Relaxed structures from a DFT study of Cr on Mo's site at the top of the slip by 1/2[1-11] on (110) in Mo (Im-3m)

They can include metastable forms and reference structures, such as a clean host or a free molecule. Learned potentials proposed many of the starting structures, and made any amorphous part.

A guest at one site (CrMo119, net moment 0.4 μB), relaxed in r2SCAN with the slip held:
120
Lattice="7.2765 -5.1453 0 1.8191 10.2905 0 0.4548 -1.2863 22.4573" pbc="T T T"
Mo 5.469 -3.868 1.045
Mo 1.807 -1.278 1.046
Mo 4.548 -1.287 1.034
Mo 7.276 -1.29 1.032
Mo 0.902 1.276 1.048
Mo 3.635 1.285 1.032
Mo 6.368 1.288 1.03
Mo 2.728 3.857 1.03
Mo 5.46 3.86 1.032
Mo 8.194 3.87 1.048
Mo 1.819 6.435 1.032
Mo 4.548 6.432 1.033
Cr 7.276 -5.145 3.252
Mo 3.638 -2.573 3.253
Mo 6.374 -2.593 3.253
Mo 2.709 -0.001 3.253
Mo 5.46 0.003 3.253
Mo 8.186 0 3.253
Mo 1.807 2.555 3.253
Mo 4.548 2.573 3.253
Mo 7.288 2.59 3.253
Mo 3.636 5.142 3.253
Mo 6.387 5.146 3.253
Mo 2.722 7.738 3.253
Mo 5.469 -3.867 5.462
Mo 1.807 -1.278 5.463
Mo 4.548 -1.287 5.474
Mo 7.276 -1.29 5.476
Mo 0.902 1.276 5.461
Mo 3.636 1.285 5.476
Mo 6.368 1.288 5.478
Mo 2.727 3.857 5.478
Mo 5.46 3.861 5.476
Mo 8.194 3.869 5.46
Mo 1.819 6.435 5.476
Mo 4.548 6.432 5.475
Mo 7.277 -5.145 7.694
Mo 3.638 -2.573 7.69
Mo 6.368 -2.574 7.696
Mo 2.727 0 7.696
Mo 5.458 0 7.698
Mo 8.186 0 7.699
Mo 1.818 2.571 7.697
Mo 4.548 2.573 7.699
Mo 7.277 2.574 7.697
Mo 3.638 5.145 7.698
Mo 6.368 5.145 7.696
Mo 2.728 7.72 7.696
Mo 5.457 -3.859 9.918
Mo 1.82 -1.287 9.918
Mo 4.547 -1.287 9.92
Mo 7.277 -1.287 9.92
Mo 0.909 1.286 9.919
Mo 3.638 1.286 9.92
Mo 6.367 1.287 9.92
Mo 2.728 3.859 9.92
Mo 5.458 3.859 9.92
Mo 8.187 3.859 9.919
Mo 1.819 6.433 9.92
Mo 4.549 6.432 9.919
Mo 6.822 -3.858 12.352
Mo 3.183 -1.286 12.352
Mo 5.912 -1.286 12.352
Mo 2.274 1.286 12.353
Mo 5.003 1.286 12.352
Mo 7.732 1.286 12.353
Mo 1.365 3.859 12.353
Mo 4.093 3.859 12.353
Mo 6.822 3.859 12.353
Mo 3.184 6.432 12.352
Mo 5.912 6.431 12.352
Mo 2.274 9.004 12.352
Mo 5.002 -2.573 14.576
Mo 7.731 -2.573 14.576
Mo 1.364 0 14.576
Mo 4.093 0 14.576
Mo 6.822 0 14.575
Mo 3.183 2.572 14.575
Mo 5.912 2.573 14.576
Mo 8.641 2.573 14.575
Mo 2.274 5.145 14.576
Mo 5.003 5.145 14.576
Mo 7.731 5.145 14.576
Mo 4.093 7.718 14.576
Mo 6.821 -3.859 16.8
Mo 3.183 -1.286 16.8
Mo 5.912 -1.286 16.8
Mo 2.274 1.286 16.8
Mo 5.003 1.286 16.799
Mo 7.731 1.286 16.8
Mo 1.364 3.859 16.799
Mo 4.093 3.859 16.8
Mo 6.822 3.859 16.8
Mo 3.183 6.432 16.8
Mo 5.912 6.432 16.8
Mo 2.274 9.004 16.8
Mo 5.003 -2.573 19.032
Mo 7.731 -2.573 19.032
Mo 1.364 0 19.033
Mo 4.093 0 19.032
Mo 6.822 0 19.032
Mo 3.183 2.572 19.032
Mo 5.912 2.573 19.032
Mo 8.641 2.573 19.032
Mo 2.274 5.146 19.032
Mo 5.003 5.145 19.032
Mo 7.731 5.145 19.033
Mo 4.094 7.718 19.033
Mo 6.822 -3.86 21.262
Mo 3.182 -1.286 21.262
Mo 5.912 -1.286 21.26
Mo 2.273 1.285 21.261
Mo 5.003 1.286 21.26
Mo 7.732 1.287 21.261
Mo 1.364 3.859 21.26
Mo 4.093 3.859 21.26
Mo 6.823 3.858 21.262
Mo 3.183 6.433 21.262
Mo 5.912 6.432 21.268
Mo 2.274 9.004 21.264

A guest at one site (CrMo119, net moment 1.9 μB), relaxed in r2SCAN with the slip held:
120
Lattice="7.2765 -5.1453 0 1.8191 10.2905 0 0.4548 -1.2863 22.4573" pbc="T T T"
Mo 5.457 -3.859 1.027
Mo 1.819 -1.286 1.027
Mo 4.548 -1.287 1.028
Mo 7.277 -1.287 1.028
Mo 0.91 1.287 1.028
Mo 3.638 1.286 1.028
Mo 6.367 1.287 1.028
Mo 2.729 3.859 1.027
Mo 5.458 3.859 1.029
Mo 8.186 3.859 1.027
Mo 1.819 6.432 1.027
Mo 4.548 6.431 1.029
Mo 7.277 -5.145 3.258
Mo 3.639 -2.572 3.256
Mo 6.366 -2.572 3.258
Mo 2.73 -0.001 3.258
Mo 5.457 0 3.256
Mo 8.187 -0.001 3.258
Mo 1.819 2.573 3.258
Mo 4.547 2.573 3.258
Mo 7.277 2.572 3.258
Mo 3.637 5.146 3.258
Mo 6.368 5.145 3.258
Mo 2.728 7.719 3.258
Mo 5.456 -3.857 5.489
Mo 1.821 -1.289 5.488
Mo 4.548 -1.286 5.496
Mo 7.274 -1.285 5.488
Mo 0.91 1.286 5.486
Mo 3.64 1.284 5.489
Mo 6.368 1.288 5.488
Mo 2.728 3.858 5.49
Mo 5.457 3.859 5.49
Mo 8.187 3.86 5.489
Mo 1.819 6.432 5.492
Mo 4.548 6.431 5.488
Mo 7.275 -5.15 7.705
Mo 3.638 -2.572 7.713
Mo 6.38 -2.582 7.72
Mo 2.716 0.009 7.72
Mo 5.459 -0.001 7.713
Mo 8.184 -0.002 7.714
Mo 1.82 2.578 7.706
Mo 4.547 2.571 7.712
Mo 7.274 2.572 7.713
Mo 3.641 5.146 7.713
Mo 6.367 5.148 7.712
Mo 2.73 7.72 7.714
Cr 0.911 1.286 9.843
Mo 5.454 -3.859 9.934
Mo 1.825 -1.287 9.944
Mo 4.548 -1.285 9.919
Mo 7.27 -1.289 9.946
Mo 3.641 1.284 9.934
Mo 6.384 1.292 9.928
Mo 2.701 3.82 9.93
Mo 5.456 3.859 9.931
Mo 8.213 3.9 9.93
Mo 1.819 6.431 9.93
Mo 4.531 6.429 9.929
Mo 6.834 -3.836 12.284
Mo 2.259 1.266 12.284
Mo 3.183 -1.273 12.351
Mo 5.914 -1.299 12.354
Mo 5.005 1.295 12.356
Mo 7.723 1.278 12.359
Mo 1.374 3.881 12.372
Mo 4.091 3.852 12.351
Mo 6.826 3.862 12.352
Mo 3.191 6.44 12.358
Mo 5.911 6.422 12.357
Mo 2.265 8.983 12.371
Mo 5.01 -2.578 14.562
Mo 7.735 -2.58 14.556
Mo 1.361 0.007 14.556
Mo 4.085 0.005 14.561
Mo 6.819 0.002 14.579
Mo 3.181 2.572 14.567
Mo 5.911 2.574 14.574
Mo 8.64 2.572 14.576
Mo 2.275 5.146 14.576
Mo 5.004 5.144 14.573
Mo 7.734 5.146 14.567
Mo 4.096 7.717 14.578
Mo 6.824 -3.858 16.79
Mo 3.185 -1.284 16.789
Mo 5.91 -1.288 16.789
Mo 2.272 1.285 16.789
Mo 5.001 1.288 16.795
Mo 7.731 1.285 16.796
Mo 1.365 3.858 16.793
Mo 4.092 3.858 16.794
Mo 6.823 3.86 16.794
Mo 3.184 6.433 16.796
Mo 5.913 6.43 16.795
Mo 2.274 9.005 16.793
Mo 5.003 -2.572 19.024
Mo 7.73 -2.573 19.023
Mo 1.365 0.001 19.024
Mo 4.092 -0.001 19.024
Mo 6.823 -0.001 19.024
Mo 3.183 2.573 19.024
Mo 5.911 2.572 19.025
Mo 8.641 2.573 19.026
Mo 2.274 5.145 19.027
Mo 5.004 5.146 19.026
Mo 7.732 5.145 19.024
Mo 4.092 7.718 19.024
Mo 6.822 -3.858 21.254
Mo 3.183 -1.286 21.254
Mo 5.912 -1.287 21.254
Mo 2.274 1.286 21.254
Mo 5.003 1.286 21.253
Mo 7.731 1.286 21.254
Mo 1.364 3.859 21.254
Mo 4.093 3.858 21.255
Mo 6.821 3.859 21.255
Mo 3.184 6.432 21.255
Mo 5.912 6.432 21.253
Mo 2.274 9.004 21.254

A guest at one site (CrMo119, net moment 0.2 μB), relaxed in r2SCAN with the slip held:
120
Lattice="7.2765 -5.1453 0 1.8191 10.2905 0 0.4548 -1.2863 22.4573" pbc="T T T"
Mo 5.457 -3.859 1.032
Mo 1.819 -1.287 1.031
Mo 4.548 -1.286 1.032
Mo 7.276 -1.286 1.031
Mo 0.909 1.286 1.031
Mo 3.638 1.286 1.031
Mo 6.367 1.287 1.032
Mo 2.729 3.859 1.032
Mo 5.457 3.859 1.031
Mo 8.186 3.859 1.031
Mo 1.819 6.432 1.031
Mo 4.548 6.432 1.032
Mo 7.277 -5.145 3.263
Mo 3.639 -2.573 3.265
Mo 6.368 -2.574 3.262
Mo 2.727 0.001 3.262
Mo 5.458 0 3.26
Mo 8.186 0 3.26
Mo 1.818 2.572 3.26
Mo 4.548 2.573 3.26
Mo 7.277 2.574 3.26
Mo 3.638 5.145 3.26
Mo 6.369 5.145 3.262
Mo 2.728 7.719 3.262
Mo 5.467 -3.866 5.499
Mo 1.809 -1.279 5.499
Mo 4.547 -1.286 5.492
Mo 7.276 -1.29 5.49
Mo 0.9 1.274 5.508
Mo 3.635 1.285 5.49
Mo 6.368 1.289 5.489
Mo 2.727 3.857 5.489
Mo 5.46 3.86 5.49
Mo 8.195 3.871 5.508
Mo 1.819 6.435 5.49
Mo 4.548 6.431 5.492
Cr 7.277 -5.146 7.692
Mo 3.638 -2.573 7.702
Mo 6.373 -2.592 7.703
Mo 2.704 -0.001 7.705
Mo 5.459 0.002 7.708
Mo 8.186 0 7.708
Mo 1.809 2.558 7.705
Mo 4.548 2.573 7.709
Mo 7.287 2.587 7.705
Mo 3.637 5.143 7.708
Mo 6.391 5.146 7.705
Mo 2.723 7.738 7.703
Mo 5.471 -3.873 9.896
Mo 1.805 -1.272 9.896
Mo 4.542 -1.284 9.919
Mo 7.275 -1.291 9.923
Mo 0.893 1.272 9.889
Mo 3.632 1.287 9.923
Mo 6.372 1.287 9.926
Mo 2.724 3.858 9.926
Mo 5.463 3.858 9.924
Mo 8.203 3.875 9.889
Mo 1.821 6.436 9.923
Mo 4.553 6.429 9.92
Mo 6.825 -3.853 12.334
Mo 3.182 -1.289 12.34
Mo 2.27 1.284 12.341
Mo 6.825 3.862 12.341
Mo 5.914 6.435 12.339
Mo 2.27 8.998 12.335
Mo 5.915 -1.284 12.352
Mo 5.002 1.288 12.354
Mo 7.73 1.286 12.355
Mo 1.366 3.859 12.355
Mo 4.094 3.858 12.354
Mo 3.181 6.43 12.352
Mo 5.002 -2.573 14.567
Mo 7.732 -2.573 14.57
Mo 1.364 0 14.565
Mo 4.091 0.001 14.57
Mo 6.822 0.001 14.574
Mo 3.183 2.572 14.572
Mo 5.913 2.573 14.572
Mo 8.641 2.573 14.571
Mo 2.274 5.145 14.574
Mo 5.004 5.144 14.571
Mo 7.732 5.145 14.565
Mo 4.093 7.718 14.567
Mo 6.822 -3.859 16.793
Mo 3.183 -1.286 16.793
Mo 5.912 -1.287 16.794
Mo 2.273 1.286 16.794
Mo 5.002 1.286 16.795
Mo 7.731 1.287 16.796
Mo 1.364 3.858 16.796
Mo 4.093 3.859 16.795
Mo 6.822 3.86 16.794
Mo 3.184 6.432 16.795
Mo 5.912 6.432 16.793
Mo 2.274 9.005 16.793
Mo 5.003 -2.573 19.026
Mo 7.731 -2.573 19.027
Mo 1.364 0 19.026
Mo 4.093 0 19.027
Mo 6.822 0 19.027
Mo 3.184 2.572 19.027
Mo 5.912 2.573 19.027
Mo 8.641 2.573 19.027
Mo 2.274 5.145 19.027
Mo 5.003 5.146 19.027
Mo 7.731 5.145 19.026
Mo 4.093 7.718 19.026
Mo 6.822 -3.859 21.257
Mo 3.183 -1.286 21.257
Mo 5.912 -1.286 21.257
Mo 2.274 1.286 21.257
Mo 5.003 1.286 21.257
Mo 7.731 1.286 21.257
Mo 1.364 3.859 21.257
Mo 4.093 3.859 21.257
Mo 6.822 3.859 21.257
Mo 3.184 6.432 21.257
Mo 5.912 6.432 21.256
Mo 2.274 9.004 21.257

A guest at one site (CrMo119, net moment 0.3 μB), relaxed in r2SCAN with the slip held:
120
Lattice="7.2765 -5.1453 0 1.8191 10.2905 0 0.4548 -1.2863 22.4573" pbc="T T T"
Mo 5.459 -3.86 1.034
Mo 1.818 -1.285 1.034
Mo 4.548 -1.286 1.039
Mo 7.277 -1.288 1.034
Mo 0.91 1.286 1.036
Mo 3.637 1.287 1.034
Mo 6.367 1.287 1.032
Mo 2.728 3.858 1.033
Mo 5.457 3.859 1.032
Mo 8.187 3.86 1.033
Mo 1.819 6.432 1.032
Mo 4.548 6.431 1.032
Mo 7.284 -5.134 3.276
Mo 3.638 -2.572 3.261
Mo 6.379 -2.581 3.271
Mo 2.717 0.008 3.272
Mo 5.458 0 3.261
Mo 8.186 -0.003 3.258
Mo 1.811 2.561 3.276
Mo 4.545 2.571 3.259
Mo 7.278 2.575 3.258
Mo 3.637 5.144 3.258
Mo 6.37 5.147 3.259
Mo 2.729 7.721 3.258
Mo 5.48 -3.859 5.483
Mo 1.812 -1.265 5.482
Mo 4.548 -1.286 5.482
Mo 7.284 -1.308 5.482
Cr 0.91 1.286 5.481
Mo 3.616 1.286 5.483
Mo 6.369 1.289 5.483
Mo 2.717 3.843 5.482
Mo 5.457 3.859 5.483
Mo 8.197 3.875 5.482
Mo 1.819 6.431 5.483
Mo 4.546 6.429 5.483
Mo 7.286 -5.133 7.679
Mo 3.64 -2.573 7.696
Mo 6.379 -2.582 7.683
Mo 2.717 0.009 7.683
Mo 5.456 0 7.696
Mo 8.186 -0.003 7.698
Mo 1.809 2.561 7.679
Mo 4.544 2.571 7.698
Mo 7.278 2.574 7.701
Mo 3.636 5.143 7.701
Mo 6.371 5.147 7.698
Mo 2.729 7.721 7.698
Mo 5.462 -3.862 9.916
Mo 1.821 -1.285 9.915
Mo 4.548 -1.286 9.906
Mo 7.275 -1.288 9.916
Mo 0.91 1.286 9.912
Mo 3.634 1.289 9.917
Mo 6.366 1.287 9.92
Mo 2.728 3.858 9.919
Mo 5.457 3.859 9.92
Mo 8.187 3.861 9.919
Mo 1.819 6.431 9.921
Mo 4.549 6.431 9.92
Mo 6.822 -3.858 12.348
Mo 3.184 -1.286 12.346
Mo 5.912 -1.287 12.346
Mo 2.273 1.286 12.349
Mo 4.092 3.859 12.35
Mo 6.823 3.858 12.35
Mo 5.003 1.287 12.35
Mo 7.732 1.285 12.352
Mo 1.364 3.859 12.351
Mo 3.183 6.433 12.352
Mo 5.912 6.431 12.351
Mo 2.274 9.004 12.351
Mo 5.003 -2.572 14.572
Mo 7.731 -2.573 14.573
Mo 1.365 0 14.572
Mo 4.093 0 14.572
Mo 6.821 0 14.573
Mo 3.183 2.572 14.573
Mo 5.912 2.573 14.573
Mo 8.641 2.573 14.574
Mo 2.274 5.145 14.574
Mo 5.003 5.145 14.573
Mo 7.731 5.145 14.573
Mo 4.093 7.718 14.573
Mo 6.822 -3.859 16.797
Mo 3.184 -1.286 16.797
Mo 5.912 -1.286 16.797
Mo 2.274 1.286 16.797
Mo 5.003 1.286 16.797
Mo 7.731 1.286 16.797
Mo 1.364 3.859 16.797
Mo 4.093 3.859 16.797
Mo 6.821 3.859 16.798
Mo 3.184 6.432 16.797
Mo 5.912 6.432 16.797
Mo 2.274 9.004 16.797
Mo 5.003 -2.572 19.03
Mo 7.731 -2.573 19.03
Mo 1.364 0 19.03
Mo 4.093 0 19.03
Mo 6.822 0 19.03
Mo 3.184 2.572 19.029
Mo 5.912 2.573 19.03
Mo 8.641 2.573 19.03
Mo 2.274 5.145 19.029
Mo 5.003 5.145 19.03
Mo 7.731 5.145 19.03
Mo 4.093 7.718 19.03
Mo 6.821 -3.859 21.26
Mo 3.184 -1.286 21.26
Mo 5.912 -1.287 21.26
Mo 2.274 1.286 21.26
Mo 5.002 1.286 21.259
Mo 7.732 1.286 21.259
Mo 1.364 3.859 21.259
Mo 4.093 3.859 21.259
Mo 6.822 3.859 21.259
Mo 3.184 6.432 21.259
Mo 5.912 6.432 21.26
Mo 2.274 9.004 21.259

A guest at one site (CrMo119, net moment 0.4 μB), relaxed in r2SCAN with the slip held:
120
Lattice="7.2765 -5.1453 0 1.8191 10.2905 0 0.4548 -1.2863 22.4573" pbc="T T T"
Mo 5.479 -3.858 1.026
Mo 1.812 -1.265 1.026
Mo 4.548 -1.286 1.026
Mo 7.283 -1.308 1.026
Cr 0.91 1.286 1.026
Mo 3.617 1.286 1.025
Mo 6.369 1.289 1.026
Mo 2.717 3.842 1.026
Mo 5.457 3.859 1.026
Mo 8.198 3.876 1.026
Mo 1.819 6.431 1.026
Mo 4.546 6.429 1.026
Mo 7.285 -5.134 3.229
Mo 3.638 -2.572 3.244
Mo 6.379 -2.581 3.233
Mo 2.717 0.008 3.234
Mo 5.457 0 3.244
Mo 8.186 -0.003 3.247
Mo 1.811 2.561 3.229
Mo 4.545 2.571 3.246
Mo 7.278 2.574 3.248
Mo 3.637 5.143 3.248
Mo 6.37 5.147 3.247
Mo 2.729 7.722 3.247
Mo 5.459 -3.859 5.474
Mo 1.818 -1.285 5.474
Mo 4.548 -1.286 5.469
Mo 7.278 -1.288 5.474
Mo 0.909 1.286 5.473
Mo 3.637 1.287 5.474
Mo 6.367 1.286 5.476
Mo 2.728 3.858 5.475
Mo 5.457 3.859 5.476
Mo 8.187 3.86 5.475
Mo 1.819 6.432 5.476
Mo 4.548 6.432 5.476
Mo 7.277 -5.145 7.699
Mo 3.638 -2.572 7.699
Mo 6.367 -2.572 7.698
Mo 2.729 0 7.698
Mo 5.457 0 7.699
Mo 8.186 -0.001 7.699
Mo 1.819 2.572 7.699
Mo 4.547 2.572 7.699
Mo 7.277 2.573 7.699
Mo 3.638 5.145 7.699
Mo 6.367 5.146 7.699
Mo 2.728 7.718 7.699
Mo 5.457 -3.859 9.922
Mo 1.819 -1.286 9.922
Mo 4.548 -1.286 9.922
Mo 7.277 -1.286 9.922
Mo 0.909 1.286 9.921
Mo 3.638 1.286 9.922
Mo 6.367 1.286 9.921
Mo 2.729 3.858 9.922
Mo 5.457 3.859 9.922
Mo 8.186 3.859 9.923
Mo 1.819 6.432 9.922
Mo 4.547 6.432 9.922
Mo 6.822 -3.858 12.355
Mo 3.183 -1.286 12.355
Mo 5.913 -1.286 12.355
Mo 2.274 1.286 12.355
Mo 5.003 1.286 12.354
Mo 7.732 1.286 12.354
Mo 1.365 3.859 12.355
Mo 4.093 3.858 12.355
Mo 6.821 3.859 12.356
Mo 3.183 6.431 12.356
Mo 5.912 6.431 12.355
Mo 2.274 9.005 12.355
Mo 5.002 -2.572 14.578
Mo 7.731 -2.573 14.578
Mo 1.364 0 14.579
Mo 4.093 0 14.578
Mo 6.822 0 14.579
Mo 3.184 2.572 14.578
Mo 5.912 2.572 14.578
Mo 8.641 2.573 14.579
Mo 2.274 5.145 14.578
Mo 5.003 5.145 14.579
Mo 7.731 5.146 14.578
Mo 4.093 7.718 14.578
Mo 6.821 -3.859 16.803
Mo 3.184 -1.286 16.803
Mo 5.912 -1.287 16.803
Mo 2.274 1.286 16.803
Mo 5.002 1.286 16.802
Mo 7.732 1.286 16.802
Mo 1.364 3.858 16.802
Mo 4.093 3.859 16.802
Mo 6.822 3.859 16.802
Mo 3.184 6.432 16.802
Mo 5.912 6.432 16.803
Mo 2.274 9.005 16.803
Mo 5.003 -2.573 19.04
Mo 7.732 -2.574 19.035
Mo 1.364 0 19.037
Mo 4.091 0 19.035
Mo 6.822 0 19.033
Mo 3.183 2.571 19.034
Mo 5.912 2.573 19.033
Mo 8.642 2.574 19.034
Mo 2.274 5.145 19.033
Mo 5.002 5.145 19.033
Mo 7.733 5.145 19.035
Mo 4.092 7.719 19.036
Mo 6.834 -3.867 21.273
Mo 3.172 -1.278 21.274
Mo 5.912 -1.287 21.262
Mo 2.266 1.275 21.277
Mo 5 1.285 21.26
Mo 7.732 1.288 21.259
Mo 1.364 3.855 21.26
Mo 4.092 3.857 21.259
Mo 6.825 3.861 21.26
Mo 3.184 6.435 21.26
Mo 5.912 6.432 21.262
Mo 2.282 9.015 21.277
